Relaxed structures from a DFT study of these cases:
- an N vacancy with added 2 H near the interface of Si3N4 on Si(001)
- an N vacancy near the interface of Si3N4 on Si(001)

They can include metastable forms and reference structures, such as a clean host or a free molecule. Learned potentials proposed many of the starting structures, and made any amorphous part.

A periodic cell (H20N71Si163, net moment 1 μB), relaxed in r2SCAN:
254
Lattice="11.5491 0 0 0 11.5491 0 0.5542 0.4135 28.1478" pbc="T T T"
N 6.844 3.519 0.025
Si 6.554 8.94 0.049
N 11.386 5.011 0.082
N 6.551 10.628 0.127
H 0.086 5.98 0.248
N 4.023 3.92 0.466
N 4.151 0.216 0.577
Si 9.706 0.444 0.799
Si 9.914 4.544 0.98
Si 9.706 8.451 0.982
Si 2.465 3.449 1.143
Si 5.627 3.789 1.214
Si 2.544 11.511 1.241
Si 2.811 7.719 1.326
Si 5.641 11.407 1.414
Si 5.205 7.826 1.55
Si 9.963 2.359 2.216
Si 2.119 5.659 2.341
Si 9.764 6.377 2.378
Si 5.879 5.8 2.507
Si 9.624 10.196 2.486
Si 5.988 1.911 2.576
Si 2.162 9.63 2.578
Si 2.262 1.799 2.705
Si 5.713 9.672 2.932
Si 8.033 2.16 3.721
Si 0.183 6.055 3.699
Si 0.199 2.147 3.785
Si 7.868 6.045 3.771
Si 0.097 9.882 3.765
Si 3.961 5.77 3.886
Si 7.821 9.845 3.956
Si 4.143 1.93 4.052
Si 3.838 9.732 4.222
Si 0.188 4.108 5.105
Si 7.931 4.076 5.115
Si 0.171 7.926 5.14
Si 0.169 0.225 5.187
Si 7.895 0.271 5.221
Si 7.854 7.883 5.241
Si 4.049 3.927 5.3
Si 3.952 7.699 5.319
Si 4.005 0.124 5.489
Si 9.836 4.059 6.508
Si 9.814 7.862 6.549
Si 9.816 0.185 6.589
Si 2.067 4.034 6.562
Si 6.024 4.034 6.558
Si 2.025 7.849 6.614
Si 5.934 7.842 6.6
Si 2.015 0.207 6.683
Si 6.014 0.193 6.676
Si 9.823 2.154 7.908
Si 9.828 5.948 7.924
Si 9.818 9.78 7.938
Si 2.047 2.156 7.984
Si 5.984 2.15 7.975
Si 2.066 5.935 7.96
Si 5.979 5.935 7.957
Si 2.075 9.776 7.969
Si 5.98 9.768 7.965
Si 4.018 2.16 9.291
Si 7.922 2.154 9.304
Si 11.695 2.157 9.345
Si 7.908 5.948 9.298
Si 11.721 5.938 9.333
Si 4.023 5.964 9.287
Si 4.029 9.79 9.297
Si 7.9 9.764 9.32
Si 11.725 9.761 9.344
Si 4.031 0.195 10.597
Si 7.91 0.199 10.603
Si 11.728 0.187 10.627
Si 4.017 4.074 10.678
Si 7.898 4.064 10.702
Si 11.728 4.067 10.738
Si 7.907 7.839 10.691
Si 11.741 7.833 10.73
Si 4.036 7.865 10.688
Si 5.968 0.232 11.922
Si 2.117 0.22 11.959
Si 5.94 4.077 12.036
Si 5.974 7.845 12.046
Si 9.816 11.691 11.976
Si 2.127 4.093 12.088
Si 9.809 4.075 12.085
Si 9.808 7.82 12.083
Si 2.132 7.858 12.102
Si 6.045 9.861 13.249
Si 5.901 2.125 13.331
Si 9.831 2.074 13.289
Si 2.095 9.873 13.332
Si 2.162 2.122 13.355
Si 9.827 9.779 13.363
Si 5.935 5.945 13.495
Si 9.794 5.951 13.542
Si 2.158 5.96 13.569
Si 4.111 9.998 14.51
Si 7.878 2.01 14.551
Si 11.76 2.061 14.623
Si 7.904 9.761 14.699
Si 11.737 9.832 14.74
Si 4.031 2.216 14.805
Si 7.828 5.862 14.902
Si 11.742 5.984 14.906
Si 4.096 5.996 15.017
Si 11.694 3.904 16.048
Si 4.143 8.233 15.959
Si 7.934 11.731 15.986
Si 4.104 11.776 16.047
Si 7.878 3.753 16.068
Si 7.782 7.872 16.147
Si 11.693 11.777 16.079
Si 11.839 7.982 16.215
Si 4.077 3.985 16.458
H 9.625 9.785 17.169
Si 9.807 3.189 17.281
Si 9.755 8.292 17.304
Si 2.144 11.586 17.289
Si 9.756 0.716 17.4
Si 2.353 8.575 17.385
Si 6.066 11.693 17.383
Si 1.923 3.731 17.542
Si 5.912 8.526 17.469
Si 6.176 3.245 17.636
H 2.056 2.262 17.91
N 2.089 10.115 18.25
N 6.08 10.128 18.186
N 6.259 1.562 18.445
N 2.751 7.345 18.546
N 5.64 7.36 18.734
H 6.385 6.676 18.835
H 0.469 0.892 18.884
N 9.77 4.027 18.862
H 11.571 7.184 18.932
H 6.815 10.076 18.906
N 6.637 4.33 18.963
N 1.306 4.571 18.994
Si 4.174 6.804 19.412
N 4.002 5.073 19.46
N 11.071 9.899 19.515
Si 1.346 7.298 19.569
Si 9.798 8.665 19.611
Si 9.812 11.121 19.578
Si 8.212 4.057 19.691
Si 11.3 4.191 19.741
Si 1.212 10.129 19.786
N 8.63 9.951 20.076
Si 6.394 1.67 20.214
Si 5.352 4.271 20.201
Si 2.454 4.903 20.299
Si 11.907 1.118 20.358
N 1.642 8.718 20.541
N 7.794 2.612 20.638
N 11.889 2.789 20.603
N 5.078 2.674 20.705
N 10.331 0.588 20.829
N 1.739 6.335 20.876
H 3.977 10.248 20.881
N 1.512 11.471 20.907
N 9.292 7.711 20.994
H 9.724 1.349 21.131
N 8.382 5.035 21.108
H 6.075 8.614 21.077
N 4.157 7.152 21.191
N 10.956 5.025 21.258
N 5.977 0.526 21.497
Si 2.585 7.734 21.545
H 6.502 5.763 21.612
Si 8.308 9.143 21.605
N 5.769 5.066 21.681
Si 9.605 6.116 21.694
N 3.07 4.34 21.825
N 6.583 9.16 21.773
N 3.967 10.368 21.896
Si 11.214 3.462 22.033
Si 8.248 3.589 22.024
Si 4.868 1.757 22.158
Si 4.274 5.681 22.221
Si 5.683 10.539 22.301
Si 2.631 11.432 22.279
N 3.158 1.535 22.382
N 9.741 2.803 22.424
H 11.583 8.753 22.491
Si 2.493 3.067 22.842
H 10.994 11.487 22.819
N 11.303 7.958 23.054
N 2.411 8.074 23.134
N 0.798 2.991 23.19
N 8.946 9.505 23.227
N 9.296 6.384 23.43
N 7.942 3.793 23.742
N 5.428 2.008 23.814
Si 9.812 8.061 23.836
N 10.881 11.477 23.835
N 8.208 0.923 23.86
Si 9.067 2.406 23.934
N 4.208 5.922 23.922
Si 1.099 7.411 23.935
N 2.101 10.812 23.86
N 6.038 10.799 24.009
N 1.349 5.766 24.08
Si 9.214 11.053 24.179
H 4.435 7.902 24.255
Si 6.573 0.858 24.447
N 3.06 3.501 24.38
Si 2.663 9.219 24.357
H 0.583 5.254 24.511
Si 8.38 5.311 24.494
Si 2.811 5.179 24.744
N 4.298 8.794 24.721
Si 11.965 2.716 24.829
Si 0.784 11.509 24.798
N 7.033 6.289 24.893
Si 5.487 5.618 25.023
N 10.258 2.489 25.084
Si 4.452 2.772 25.068
N 1.394 8.396 25.347
Si 5.553 9.749 25.3
N 1.272 1.464 25.539
N 10.088 8.376 25.562
N 5.224 4.115 25.79
N 11.94 4.064 25.885
N 8.793 10.815 25.857
N 9.109 4.87 26.023
N 6.567 0.993 26.19
N 11.882 10.684 26.171
N 3.911 1.709 26.314
Si 10.303 3.708 26.256
N 6.974 8.822 26.292
Si 11.655 9.006 26.28
Si 8.811 9.205 26.361
N 2.801 5.319 26.483
Si 6.756 7.059 26.453
N 4.744 10.561 26.534
N 5.183 6.495 26.575
Si 2.292 1.698 26.941
Si 5.027 0.619 27.004
H 4.036 10.02 27.011
Si 7.995 11.923 27.031
Si 4.427 5.041 27.07
Si 1.403 4.555 27.151
H 10.277 3.25 27.643
Si 8.573 5.069 27.689
N 7.781 6.569 27.697
Si 11.994 11.051 27.844
N 9.033 1.315 27.894
N 2.042 3.165 27.936
H 2.987 8.321 28.043
N 11.6 9.217 28.049
N 2.031 11.867 28.002
H 7.734 2.964 28.116
H 8.374 7.299 28.08
N 8.835 8.987 28.072

A periodic cell (H20N71Si163, net moment 1 μB), relaxed in r2SCAN:
254
Lattice="11.5491 0 0 0 11.5491 0 0.5542 0.4135 28.1478" pbc="T T T"
N 6.841 3.519 0.023
N 11.382 5.014 0.077
Si 6.551 8.941 0.05
N 6.543 10.63 0.116
H 0.094 5.976 0.263
N 4.024 3.924 0.464
N 4.149 0.214 0.571
Si 9.699 0.44 0.802
Si 9.912 4.542 0.982
Si 9.7 8.447 0.982
Si 2.465 3.454 1.147
Si 5.627 3.791 1.217
Si 2.542 11.514 1.243
Si 2.809 7.726 1.327
Si 5.639 11.41 1.412
Si 5.203 7.828 1.551
Si 9.96 2.357 2.217
Si 2.119 5.666 2.342
Si 9.759 6.377 2.378
Si 5.879 5.802 2.51
Si 9.618 10.194 2.485
Si 5.987 1.914 2.578
Si 2.16 9.635 2.581
Si 2.262 1.803 2.706
Si 5.714 9.676 2.931
Si 8.031 2.164 3.725
Si 0.18 6.059 3.7
Si 0.198 2.151 3.786
Si 7.866 6.048 3.776
Si 0.094 9.888 3.766
Si 3.961 5.775 3.888
Si 7.819 9.85 3.96
Si 4.141 1.936 4.055
Si 3.839 9.738 4.222
Si 0.187 4.113 5.107
Si 7.93 4.08 5.119
Si 0.168 7.931 5.14
Si 0.167 0.23 5.191
Si 7.894 0.276 5.226
Si 7.853 7.888 5.244
Si 4.049 3.933 5.303
Si 3.952 7.705 5.321
Si 4.005 0.129 5.492
Si 9.835 4.066 6.512
Si 9.815 0.192 6.595
Si 2.066 4.04 6.564
Si 6.023 4.041 6.563
Si 5.933 7.848 6.603
Si 2.024 7.856 6.614
Si 9.814 7.869 6.552
Si 2.014 0.213 6.686
Si 6.013 0.2 6.682
Si 9.823 2.162 7.913
Si 9.827 5.956 7.929
Si 9.819 9.786 7.942
Si 2.046 2.163 7.986
Si 5.985 2.158 7.981
Si 2.064 5.942 7.961
Si 5.978 5.943 7.963
Si 2.074 9.781 7.972
Si 5.979 9.773 7.971
Si 4.017 2.168 9.296
Si 7.923 2.166 9.312
Si 11.696 2.166 9.349
Si 11.721 5.946 9.337
Si 4.02 5.972 9.29
Si 7.907 5.962 9.305
Si 4.027 9.795 9.302
Si 7.9 9.769 9.324
Si 11.725 9.765 9.349
Si 4.028 0.202 10.599
Si 7.91 0.206 10.603
Si 11.729 0.194 10.629
Si 4.013 4.082 10.683
Si 7.898 4.081 10.71
Si 11.729 4.077 10.743
Si 11.742 7.838 10.739
Si 4.032 7.87 10.694
Si 7.907 7.85 10.706
Si 5.968 0.24 11.92
Si 2.116 0.228 11.963
Si 5.936 4.095 12.038
Si 9.816 11.701 11.976
Si 2.125 4.098 12.098
Si 9.811 4.092 12.091
Si 9.813 7.827 12.097
Si 2.132 7.859 12.114
Si 5.967 7.852 12.054
Si 5.897 2.138 13.322
Si 9.831 2.086 13.284
Si 2.096 9.878 13.334
Si 6.031 9.872 13.252
Si 2.156 2.126 13.363
Si 9.836 9.794 13.37
Si 5.918 5.954 13.511
Si 2.16 5.961 13.588
Si 9.812 5.96 13.564
Si 7.874 2.023 14.538
Si 4.102 10.019 14.524
Si 11.747 2.067 14.627
Si 7.899 9.767 14.686
Si 4.038 2.212 14.797
Si 11.745 9.855 14.751
Si 7.827 5.867 14.896
Si 11.76 5.975 14.948
Si 4.084 5.982 15.058
Si 4.13 8.247 15.963
Si 7.91 11.738 15.965
Si 4.059 0.248 16.066
Si 11.736 0.245 16.096
Si 7.88 3.762 16.064
Si 11.765 3.879 16.092
Si 7.777 7.879 16.135
Si 11.859 8.008 16.222
Si 4.027 3.933 16.488
Si 9.823 3.17 17.244
H 9.608 9.781 17.192
Si 9.758 8.284 17.282
Si 2.144 0.276 17.423
Si 9.744 0.704 17.354
Si 2.359 8.682 17.401
Si 6.041 11.703 17.364
Si 5.91 8.544 17.458
Si 6.163 3.245 17.615
Si 1.937 3.349 17.593
N 6.066 10.143 18.177
N 2.084 10.216 18.285
N 6.254 1.565 18.44
N 2.771 7.405 18.541
H 6.394 6.693 18.82
N 5.662 7.395 18.751
H 11.901 0.78 18.938
N 9.774 3.984 18.864
H 11.588 7.135 18.875
H 6.809 10.088 18.888
N 6.643 4.331 18.955
N 1.336 4.402 19.041
N 4.023 5.109 19.445
Si 4.187 6.843 19.401
Si 1.35 7.321 19.525
N 11.027 9.903 19.528
Si 9.719 11.089 19.508
Si 9.777 8.637 19.591
Si 8.205 4.041 19.68
Si 11.275 4.213 19.701
Si 1.178 10.13 19.776
N 8.573 9.894 20.03
Si 6.374 1.673 20.195
Si 5.362 4.291 20.186
Si 2.487 4.931 20.26
Si 11.747 0.947 20.408
H 1.335 2.804 20.513
N 1.593 8.717 20.536
N 7.786 2.604 20.638
N 11.878 2.675 20.62
N 5.075 2.696 20.702
N 10.152 0.554 20.82
N 1.726 6.336 20.826
H 3.949 10.283 20.866
N 9.286 7.695 20.991
H 6.071 8.655 21.025
N 1.423 11.436 20.981
H 9.541 1.322 21.083
N 8.397 5.021 21.096
N 10.97 4.99 21.241
N 4.139 7.168 21.189
N 5.957 0.531 21.483
Si 2.558 7.736 21.526
H 6.492 5.797 21.6
Si 8.286 9.13 21.587
N 5.772 5.088 21.672
Si 9.597 6.113 21.692
N 3.061 4.354 21.81
N 6.56 9.16 21.765
N 3.942 10.386 21.884
Si 8.238 3.584 22.015
Si 4.86 1.765 22.145
Si 11.203 3.484 22.076
Si 4.274 5.703 22.212
Si 5.664 10.543 22.289
Si 2.609 11.436 22.297
N 3.138 1.551 22.358
N 9.746 2.794 22.403
H 11.57 8.714 22.448
H 11.015 11.399 22.828
Si 2.515 3.089 22.856
N 11.292 7.941 23.041
N 2.393 8.076 23.119
N 0.813 3.01 23.187
N 8.938 9.498 23.207
N 9.297 6.369 23.425
N 7.95 3.782 23.731
N 8.204 0.919 23.845
N 5.416 2.006 23.805
Si 9.805 8.058 23.827
N 10.879 11.462 23.835
Si 9.069 2.394 23.924
N 4.206 5.927 23.916
Si 1.089 7.412 23.93
N 2.102 10.816 23.875
N 6.028 10.799 23.996
N 1.345 5.767 24.083
H 4.433 7.903 24.234
Si 9.205 11.043 24.167
Si 6.566 0.856 24.436
N 3.065 3.512 24.389
Si 2.657 9.215 24.352
H 0.59 5.266 24.549
Si 8.377 5.3 24.493
Si 2.813 5.194 24.749
N 4.293 8.792 24.705
Si 11.975 2.721 24.831
Si 0.779 11.507 24.809
N 7.035 6.285 24.884
Si 5.487 5.621 25.018
N 10.268 2.492 25.063
Si 4.458 2.773 25.073
N 1.384 8.399 25.338
Si 5.548 9.746 25.291
N 1.274 1.466 25.534
N 10.082 8.377 25.551
N 5.228 4.119 25.788
N 8.783 10.812 25.843
N 11.939 4.066 25.886
N 9.104 4.856 26.017
N 6.563 0.993 26.178
N 11.874 10.685 26.179
N 3.911 1.709 26.312
Si 10.301 3.699 26.253
N 6.969 8.821 26.28
Si 11.648 9.007 26.281
Si 6.758 7.06 26.446
Si 8.803 9.204 26.354
N 2.801 5.326 26.485
N 4.737 10.56 26.52
N 5.183 6.499 26.566
Si 2.293 1.698 26.945
Si 5.027 0.614 27.001
H 4.043 10.013 27.013
Si 7.991 11.921 27.023
Si 4.43 5.046 27.071
Si 1.404 4.558 27.154
H 10.274 3.23 27.634
Si 8.573 5.065 27.688
N 7.787 6.568 27.683
N 9.037 1.308 27.88
N 2.045 3.168 27.932
Si 11.991 11.048 27.854
H 2.986 8.328 28.043
N 11.596 9.21 28.047
N 2.029 11.868 28.001
H 7.729 2.964 28.115
H 8.371 7.298 28.08
N 8.832 8.989 28.064

A periodic cell (H20N71Si163, net moment 1 μB), relaxed in r2SCAN:
254
Lattice="11.5491 0 0 0 11.5491 0 0.5542 0.4135 28.1478" pbc="T T T"
N 6.836 3.518 0.021
N 11.379 5.016 0.076
Si 6.55 8.939 0.058
N 6.542 10.627 0.121
H 0.092 5.976 0.264
N 4.019 3.92 0.46
N 4.145 0.209 0.569
Si 9.698 0.442 0.802
Si 9.909 4.545 0.981
Si 9.702 8.444 0.985
Si 2.461 3.455 1.146
Si 5.622 3.79 1.214
Si 2.538 11.511 1.242
Si 2.807 7.725 1.33
Si 5.635 11.409 1.414
Si 5.2 7.827 1.556
Si 9.96 2.36 2.216
Si 2.118 5.664 2.344
Si 9.76 6.376 2.381
Si 5.877 5.8 2.51
Si 9.62 10.194 2.485
Si 5.984 1.914 2.577
Si 2.159 9.634 2.583
Si 2.26 1.802 2.704
Si 5.713 9.677 2.933
Si 8.03 2.164 3.723
Si 0.181 6.059 3.702
Si 0.197 2.152 3.786
Si 7.865 6.048 3.775
Si 0.095 9.888 3.768
Si 3.96 5.774 3.89
Si 7.82 9.851 3.959
Si 4.14 1.936 4.054
Si 3.838 9.739 4.225
Si 0.189 4.113 5.108
Si 7.932 4.08 5.119
Si 0.17 7.932 5.142
Si 0.168 0.231 5.191
Si 7.895 0.277 5.225
Si 7.855 7.888 5.243
Si 4.05 3.932 5.304
Si 3.953 7.705 5.322
Si 4.006 0.13 5.492
Si 9.837 4.067 6.512
Si 9.817 0.194 6.594
Si 2.069 4.041 6.566
Si 6.026 4.043 6.563
Si 5.935 7.849 6.603
Si 2.026 7.857 6.616
Si 9.816 7.87 6.552
Si 2.016 0.215 6.686
Si 6.015 0.202 6.681
Si 9.827 2.163 7.913
Si 9.831 5.958 7.929
Si 9.823 9.787 7.941
Si 2.051 2.164 7.987
Si 5.989 2.16 7.981
Si 2.069 5.943 7.963
Si 5.983 5.945 7.963
Si 2.079 9.783 7.972
Si 5.983 9.775 7.968
Si 4.022 2.171 9.296
Si 7.928 2.169 9.311
Si 11.726 5.948 9.338
Si 4.027 5.974 9.291
Si 7.913 5.966 9.305
Si 4.033 9.798 9.301
Si 7.904 9.772 9.322
Si 11.73 9.767 9.348
Si 11.7 2.167 9.35
Si 4.036 0.205 10.599
Si 7.917 0.208 10.601
Si 11.736 0.195 10.629
Si 4.021 4.085 10.683
Si 7.907 4.085 10.709
Si 11.736 4.079 10.743
Si 11.75 7.841 10.738
Si 4.041 7.875 10.694
Si 7.915 7.856 10.705
Si 5.977 0.244 11.919
Si 2.124 0.231 11.963
Si 5.947 4.098 12.036
Si 9.823 11.703 11.974
Si 2.133 4.102 12.097
Si 9.819 4.096 12.092
Si 9.822 7.835 12.096
Si 2.14 7.863 12.113
Si 5.977 7.858 12.054
Si 5.913 2.141 13.321
Si 9.84 2.087 13.282
Si 2.107 9.883 13.334
Si 6.046 9.878 13.253
Si 2.168 2.13 13.363
Si 9.85 9.8 13.374
Si 5.929 5.958 13.508
Si 2.17 5.967 13.585
Si 9.82 5.968 13.561
Si 7.888 2.026 14.543
Si 4.115 10.022 14.522
Si 11.757 2.074 14.622
Si 7.913 9.774 14.69
Si 4.054 2.22 14.792
Si 11.761 9.869 14.757
Si 7.837 5.868 14.894
Si 11.768 5.987 14.942
Si 4.095 5.981 15.055
Si 4.151 8.247 15.957
Si 7.939 11.743 15.975
Si 4.088 0.255 16.057
Si 11.767 0.263 16.105
Si 7.894 3.766 16.065
Si 11.765 3.892 16.075
Si 7.785 7.88 16.133
Si 0.321 8.019 16.223
Si 4.041 3.936 16.487
H 9.614 9.789 17.194
Si 9.837 3.205 17.26
Si 9.764 8.292 17.278
Si 2.186 0.331 17.423
Si 9.774 0.733 17.363
Si 2.384 8.675 17.396
Si 6.065 11.703 17.364
Si 5.922 8.541 17.464
Si 6.179 3.25 17.616
Si 1.936 3.395 17.577
N 6.08 10.142 18.18
N 2.128 10.238 18.28
N 6.272 1.566 18.437
N 2.786 7.402 18.536
H 6.4 6.682 18.815
N 5.669 7.386 18.752
H 0.549 0.806 18.95
N 9.793 4.023 18.86
H 11.593 7.124 18.858
H 6.819 10.091 18.895
N 6.661 4.332 18.955
N 1.348 4.45 18.984
N 4.032 5.094 19.445
Si 4.194 6.826 19.403
Si 1.358 7.273 19.505
N 11.04 9.9 19.507
Si 9.758 11.108 19.513
Si 9.772 8.64 19.587
Si 8.232 4.052 19.677
Si 11.322 4.179 19.731
Si 1.176 10.072 19.697
N 8.605 9.924 20.049
Si 6.404 1.676 20.19
Si 5.379 4.29 20.183
Si 2.482 4.878 20.249
Si 11.789 1.129 20.362
N 1.586 8.695 20.519
N 7.811 2.604 20.63
N 11.854 2.763 20.62
N 5.1 2.693 20.699
N 10.24 0.564 20.815
N 1.743 6.309 20.815
H 3.951 10.262 20.888
N 9.295 7.705 20.994
H 6.088 8.647 21.032
H 9.614 1.328 21.075
N 8.391 5.026 21.102
N 1.312 11.358 21.128
N 4.144 7.163 21.188
N 10.966 5.019 21.256
N 5.981 0.532 21.484
Si 2.556 7.709 21.516
H 6.501 5.79 21.613
Si 8.307 9.136 21.594
N 5.776 5.084 21.673
Si 9.607 6.107 21.69
H 0.603 10.868 21.692
N 3.074 4.34 21.803
N 6.581 9.159 21.764
N 3.973 10.381 21.903
Si 11.2 3.468 22.041
Si 8.245 3.585 22.018
Si 4.888 1.774 22.14
Si 4.272 5.686 22.205
N 3.16 1.54 22.335
Si 5.702 10.546 22.291
N 9.736 2.798 22.434
H 11.553 8.652 22.395
Si 2.7 11.442 22.389
Si 2.489 3.081 22.823
H 10.896 11.743 22.862
N 11.286 7.933 23.053
N 2.382 8.089 23.104
N 0.797 2.983 23.186
N 8.942 9.503 23.22
N 9.281 6.376 23.426
N 7.927 3.79 23.737
N 5.417 1.998 23.808
Si 9.797 8.052 23.832
N 10.875 11.493 23.85
N 8.205 0.921 23.86
Si 9.054 2.412 23.942
N 4.2 5.921 23.91
Si 1.09 7.405 23.924
N 2.122 10.818 23.909
N 6.038 10.795 24.002
N 1.351 5.761 24.065
H 4.444 7.898 24.223
Si 9.201 11.045 24.186
Si 6.569 0.854 24.445
N 3.058 3.494 24.364
Si 2.662 9.194 24.364
H 0.585 5.254 24.502
Si 8.366 5.307 24.492
Si 2.811 5.173 24.736
N 4.299 8.782 24.703
Si 11.961 2.725 24.83
Si 0.776 11.521 24.821
N 7.024 6.29 24.889
Si 5.478 5.621 25.015
N 10.255 2.497 25.082
Si 4.448 2.77 25.064
N 1.387 8.386 25.339
Si 5.552 9.74 25.295
N 1.265 1.473 25.545
N 10.081 8.371 25.555
N 5.217 4.116 25.781
N 11.934 4.074 25.881
N 8.783 10.805 25.856
N 9.098 4.868 26.02
N 6.56 0.99 26.185
N 11.867 10.675 26.17
N 3.905 1.707 26.309
Si 10.298 3.714 26.256
N 6.966 8.818 26.286
Si 11.647 8.997 26.281
Si 8.802 9.195 26.362
N 2.797 5.314 26.473
Si 6.747 7.057 26.452
N 4.73 10.558 26.515
N 5.172 6.495 26.567
Si 2.289 1.701 26.949
Si 5.02 0.613 27
H 4.047 10.007 27.019
Si 7.989 11.919 27.031
Si 1.399 4.559 27.15
Si 4.423 5.039 27.066
H 10.277 3.249 27.64
Si 8.566 5.068 27.689
N 7.772 6.567 27.693
Si 11.985 11.046 27.848
N 9.032 1.31 27.885
N 2.038 3.169 27.934
H 2.988 8.33 28.045
N 11.595 9.209 28.045
N 2.024 11.865 27.999
H 7.728 2.964 28.116
H 8.357 7.297 28.088
N 8.83 8.983 28.071
